Relaxed crystal structures

Bi2CoMnO6 (R3), relaxed in r2SCANh:
{"group": "R3", "cell": {"a": 5.509, "c": 13.57}, "sites": [["Bi", "3a", 0, 0, 0], ["Bi", "3a", 0, 0, 0.4977], ["Co", "3a", 0, 0, 0.2234], ["Mn", "3a", 0, 0, 0.7165], ["O", "9b", 0.4493, 0.0311, 0.9602], ["O", "9b", 0.9989, 0.5606, 0.4549]]}

Co3Fe7SbO16 (P63mc), relaxed in r2SCAN+U:
{"group": "P6_3mc", "cell": {"a": 5.966, "c": 19.235}, "sites": [["Fe", "6c", 0.5004, 0.4996, 0], ["Fe", "6c", 0.1695, 0.8305, 0.2551], ["Fe", "2b", "1/3", "2/3", 0.1276], ["Co", "2a", 0, 0, 0.0969], ["Co", "2b", "2/3", "1/3", 0.1568], ["Co", "2b", "2/3", "1/3", 0.3474], ["Sb", "2a", 0, 0, 0.394], ["O", "2b", "2/3", "1/3", 0.0541], ["O", "6c", 0.1812, 0.8188, 0.0641], ["O", "2a", 0, 0, 0.2005], ["O", "6c", 0.4905, 0.5095, 0.1949], ["O", "2b", "1/3", "2/3", 0.3054], ["O", "6c", 0.8524, 0.1476, 0.3217], ["O", "2b", "2/3", "1/3", 0.4476], ["O", "6c", 0.1622, 0.8378, 0.4467]]}

Co3Fe8O14(OH)2 (Cm), relaxed in r2SCAN+U:
{"group": "Cm", "cell": {"a": 10.323, "b": 6.023, "c": 10.34, "beta": 109.03}, "sites": [["Co", "2a", 0, 0, 0], ["Co", "2a", 0.1298, 0, 0.3759], ["Co", "2a", 0.5, 0, 0.5072], ["Fe", "2a", 0.0653, 0, 0.6918], ["Fe", "2a", 0.3052, 0, 0.9377], ["Fe", "2a", 0.5636, 0, 0.1894], ["Fe", "2a", 0.817, 0, 0.4405], ["Fe", "4b", 0.3073, 0.2563, 0.688], ["Fe", "4b", 0.3207, 0.2448, 0.194], ["O", "2a", 0.1939, 0, 0.5764], ["O", "2a", 0.2062, 0, 0.0748], ["O", "2a", 0.4263, 0, 0.803], ["O", "2a", 0.4378, 0, 0.3034], ["O", "2a", 0.7013, 0, 0.5663], ["O", "2a", 0.7017, 0, 0.0797], ["O", "2a", 0.9267, 0, 0.3084], ["O", "2a", 0.9322, 0, 0.7988], ["O", "4b", 0.1954, 0.2722, 0.3072], ["O", "4b", 0.1988, 0.2209, 0.8095], ["O", "4b", 0.4329, 0.2717, 0.5686], ["O", "4b", 0.4364, 0.2265, 0.0709], ["H", "2a", 0.5228, 0, 0.8125], ["H", "2a", 0.6873, 0, 0.9822]]}

ZnCo3Fe8O16 (R3m), relaxed in r2SCAN+U:
{"group": "R3m", "cell": {"a": 5.977, "c": 29.281}, "sites": [["Zn", "3a", 0, 0, 0.0625], ["Co", "3a", 0, 0, 0.4374], ["Co", "3a", 0, 0, 0.5625], ["Co", "3a", 0, 0, 0.9376], ["Fe", "9b", 0.4998, 0.5002, 0], ["Fe", "9b", 0.4999, 0.5001, 0.5], ["Fe", "3a", 0, 0, 0.7501], ["Fe", "3a", 0, 0, 0.2499], ["O", "3a", 0, 0, 0.3701], ["O", "3a", 0, 0, 0.1298], ["O", "3a", 0, 0, 0.8701], ["O", "3a", 0, 0, 0.6299], ["O", "9b", 0.8203, 0.1797, 0.04], ["O", "9b", 0.513, 0.487, 0.1267], ["O", "9b", 0.8204, 0.1796, 0.54], ["O", "9b", 0.5131, 0.4869, 0.6266]]}

CaCo3Fe8O16 (R3m), relaxed in r2SCAN+U:
{"group": "R3m", "cell": {"a": 6.039, "c": 29.648}, "sites": [["Ca", "3a", 0, 0, 0.0651], ["Co", "3a", 0, 0, 0.4384], ["Co", "3a", 0, 0, 0.563], ["Co", "3a", 0, 0, 0.9384], ["Fe", "9b", 0.5011, 0.4989, -0.0007], ["Fe", "9b", 0.499, 0.501, 0.5025], ["Fe", "3a", 0, 0, 0.7501], ["Fe", "3a", 0, 0, 0.251], ["O", "3a", 0, 0, 0.3705], ["O", "3a", 0, 0, 0.1375], ["O", "3a", 0, 0, 0.8714], ["O", "3a", 0, 0, 0.6288], ["O", "9b", 0.8106, 0.1894, 0.0382], ["O", "9b", 0.5137, 0.4863, 0.1275], ["O", "9b", 0.8208, 0.1792, 0.5419], ["O", "9b", 0.513, 0.487, 0.627]]}

LiCo3Fe7GeO16 (R3m), relaxed in r2SCAN+U:
{"group": "R3m", "cell": {"a": 5.968, "c": 29.052}, "sites": [["Ge", "3a", 0, 0, 0.0621], ["Li", "3a", 0, 0, 0.4407], ["Co", "3a", 0, 0, 0.5609], ["Co", "3a", 0, 0, 0.9375], ["Fe", "9b", 0.4956, 0.5044, 0], ["Fe", "9b", 0.4946, 0.5054, 0.4984], ["Co", "3a", 0, 0, 0.7525], ["Fe", "3a", 0, 0, 0.2474], ["O", "3a", 0, 0, 0.3697], ["O", "3a", 0, 0, 0.123], ["O", "3a", 0, 0, 0.8713], ["O", "3a", 0, 0, 0.6332], ["O", "9b", 0.8372, 0.1628, 0.0406], ["O", "9b", 0.5107, 0.4893, 0.1284], ["O", "9b", 0.8189, 0.1811, 0.5397], ["O", "9b", 0.5128, 0.4872, 0.6269]]}

ZnCo4Fe6GeO16 (Cm), relaxed in r2SCAN+U:
{"group": "Cm", "cell": {"a": 10.337, "b": 5.983, "c": 10.302, "beta": 109.78}, "sites": [["Ge", "2a", 0.6274, 0, 0.8724], ["Zn", "2a", 0.1281, 0, 0.3777], ["Co", "2a", -0.0005, 0, 0.0032], ["Co", "2a", 0.4994, 0, 0.5018], ["Co", "2a", 0.0604, 0, 0.6892], ["Co", "2a", 0.3122, 0, 0.9408], ["Fe", "2a", 0.5593, 0, 0.1879], ["Fe", "2a", 0.8153, 0, 0.4366], ["Fe", "4b", 0.315, 0.2548, 0.685], ["Fe", "4b", 0.314, 0.2443, 0.1864], ["O", "2a", 0.4429, 0, 0.8107], ["O", "2a", 0.6864, 0, 0.0578], ["O", "4b", 0.6898, 0.2434, 0.8136], ["O", "2a", 0.9226, 0, 0.305], ["O", "2a", 0.1999, 0, 0.5849], ["O", "4b", 0.1923, 0.2715, 0.3046], ["O", "2a", 0.2003, 0, 0.0733], ["O", "2a", 0.927, 0, 0.8007], ["O", "4b", 0.935, 0.2673, 0.0719], ["O", "2a", 0.7018, 0, 0.5665], ["O", "2a", 0.4334, 0, 0.2992], ["O", "4b", 0.4283, 0.2655, 0.5642]]}

ZnCo3MnFe6GeO16 (Cm), relaxed in r2SCAN+U:
{"group": "Cm", "cell": {"a": 10.366, "b": 6.003, "c": 10.341, "beta": 109.78}, "sites": [["Ge", "2a", 0.6266, 0, 0.871], ["Zn", "2a", 0.1283, 0, 0.3768], ["Co", "2a", 1.0001, 0, 0.004], ["Co", "2a", 0.4994, 0, 0.5022], ["Co", "2a", 0.0595, 0, 0.6882], ["Mn", "2a", 0.3119, 0, 0.9379], ["Fe", "2a", 0.5599, 0, 0.1889], ["Fe", "2a", 0.8153, 0, 0.4358], ["Fe", "4b", 0.3145, 0.2561, 0.6826], ["Fe", "4b", 0.3151, 0.2444, 0.1884], ["O", "2a", 0.4429, 0, 0.8088], ["O", "2a", 0.6861, 0, 0.0561], ["O", "4b", 0.6873, 0.2408, 0.81], ["O", "2a", 0.9231, 0, 0.3063], ["O", "2a", 0.2001, 0, 0.5848], ["O", "4b", 0.1934, 0.272, 0.3056], ["O", "2a", 0.2013, 0, 0.0761], ["O", "2a", 0.9264, 0, 0.8008], ["O", "4b", 0.9373, 0.2653, 0.0764], ["O", "2a", 0.7018, 0, 0.5654], ["O", "2a", 0.4342, 0, 0.3003], ["O", "4b", 0.4282, 0.2658, 0.5639]]}

ZnCo4Fe6GeO16 (Cm), relaxed in r2SCAN:
{"group": "Cm", "cell": {"a": 10.278, "b": 5.948, "c": 10.243, "beta": 109.85}, "sites": [["Ge", "2a", 0.6266, 0, 0.8731], ["Zn", "2a", 0.1282, 0, 0.3766], ["Co", "2a", 0.999, 0, 0.003], ["Co", "2a", 0.5003, 0, 0.501], ["Co", "2a", 0.0586, 0, 0.688], ["Co", "2a", 0.3113, 0, 0.9407], ["Fe", "2a", 0.5602, 0, 0.1893], ["Fe", "2a", 0.8188, 0, 0.4377], ["Fe", "4b", 0.314, 0.2544, 0.6852], ["Fe", "4b", 0.3138, 0.2436, 0.1854], ["O", "2a", 0.4418, 0, 0.8111], ["O", "2a", 0.687, 0, 0.0582], ["O", "4b", 0.69, 0.2455, 0.8146], ["O", "2a", 0.9235, 0, 0.3044], ["O", "2a", 0.1949, 0, 0.5842], ["O", "4b", 0.1927, 0.2708, 0.3046], ["O", "2a", 0.1973, 0, 0.0713], ["O", "2a", 0.931, 0, 0.8021], ["O", "4b", 0.9348, 0.2668, 0.0685], ["O", "2a", 0.7004, 0, 0.5658], ["O", "2a", 0.4343, 0, 0.301], ["O", "4b", 0.4293, 0.2607, 0.5645]]}

BaCaCo4O7 (Pna21), relaxed in r2SCAN+U:
{"group": "Pbn2_1", "cell": {"a": 6.273, "b": 11.088, "c": 10.18}, "sites": [["Ca", "4a", 0.001, 0.6717, 0.8716], ["Ba", "4a", 0.0055, 0.6663, 0.5009], ["Co", "4a", 0.0134, -0.0002, 0.944], ["Co", "4a", 0.0007, 0.172, 0.689], ["Co", "4a", 0.2492, 0.0861, 0.1896], ["Co", "4a", 0.2664, 0.9189, 0.6804], ["O", "4a", -0.0142, -0.0002, 0.2518], ["O", "4a", -0.0041, 0.4919, 0.2277], ["O", "4a", 0.7879, 0.263, 0.7807], ["O", "4a", 0.7283, 0.7412, 0.2091], ["O", "4a", 0.9507, 0.1538, 0.5004], ["O", "4a", 0.2039, 0.1116, 0.0002], ["O", "4a", 0.2635, 0.9474, 0.4948]]}

ZnCo3Fe7GeO16 (Cm), relaxed in r2SCAN+U:
{"group": "Cm", "cell": {"a": 10.326, "b": 5.958, "c": 10.278, "beta": 109.76}, "sites": [["Ge", "2a", 0.6232, 0, 0.8749], ["Zn", "2a", 0.1284, 0, 0.3794], ["Fe", "2a", 0.0001, 0, 0.003], ["Fe", "2a", 0.5004, 0, 0.5002], ["Fe", "2a", 0.0624, 0, 0.686], ["Fe", "2a", 0.3123, 0, 0.9371], ["Co", "2a", 0.5617, 0, 0.1854], ["Fe", "2a", 0.8082, 0, 0.4367], ["Co", "4b", 0.3143, 0.2533, 0.6886], ["Fe", "4b", 0.3153, 0.2477, 0.1898], ["O", "2a", 0.441, 0, 0.8193], ["O", "2a", 0.6916, 0, 0.0591], ["O", "4b", 0.6808, 0.2452, 0.8128], ["O", "2a", 0.9222, 0, 0.3058], ["O", "2a", 0.1918, 0, 0.5834], ["O", "4b", 0.1963, 0.2661, 0.3072], ["O", "2a", 0.1971, 0, 0.0693], ["O", "2a", 0.941, 0, 0.8059], ["O", "4b", 0.9335, 0.2535, 0.0694], ["O", "2a", 0.6936, 0, 0.5584], ["O", "2a", 0.4294, 0, 0.3044], ["O", "4b", 0.4382, 0.2668, 0.5624]]}

ZnCo3Fe7GeO16 (P1), relaxed in r2SCAN+U:
{"group": "P1", "cell": {"a": 5.92, "b": 5.978, "c": 10.209, "alpha": 106.88, "beta": 90.1, "gamma": 119.49}, "sites": [["Zn", "1a", 0, 0, 0], ["Co", "1a", 0.0592, 0.6172, 0.1851], ["Co", "1a", 0.0613, 0.117, 0.6842], ["Co", "1a", 0.561, 0.6173, 0.186], ["Fe", "1a", 0.057, 0.6186, 0.6809], ["Fe", "1a", 0.1173, 0.2276, 0.3655], ["Fe", "1a", 0.3028, 0.6074, 0.939], ["Fe", "1a", 0.5019, 0.9924, 0.4961], ["Fe", "1a", 0.5613, 0.6167, 0.6851], ["Fe", "1a", 0.621, 0.2359, 0.874], ["Fe", "1a", 0.816, 0.6183, 0.4359], ["Ge", "1a", 0.5563, 0.1123, 0.1829], ["O", "1a", 0.1842, 0.8576, 0.5634], ["O", "1a", 0.1903, 0.3769, 0.5666], ["O", "1a", 0.1981, 0.3933, 0.0611], ["O", "1a", 0.2209, 0.8775, 0.0674], ["O", "1a", 0.4248, 0.8438, 0.805], ["O", "1a", 0.437, 0.3843, 0.8124], ["O", "1a", 0.4433, 0.8868, 0.2983], ["O", "1a", 0.4448, 0.3443, 0.2959], ["O", "1a", 0.6586, 0.8773, 0.069], ["O", "1a", 0.6764, 0.346, 0.072], ["O", "1a", 0.684, 0.8484, 0.5603], ["O", "1a", 0.6892, 0.3771, 0.57], ["O", "1a", 0.9, 0.3468, 0.3004], ["O", "1a", 0.9262, 0.8506, 0.7943], ["O", "1a", 0.9276, 0.8524, 0.3058], ["O", "1a", 0.9507, 0.3852, 0.8118]]}
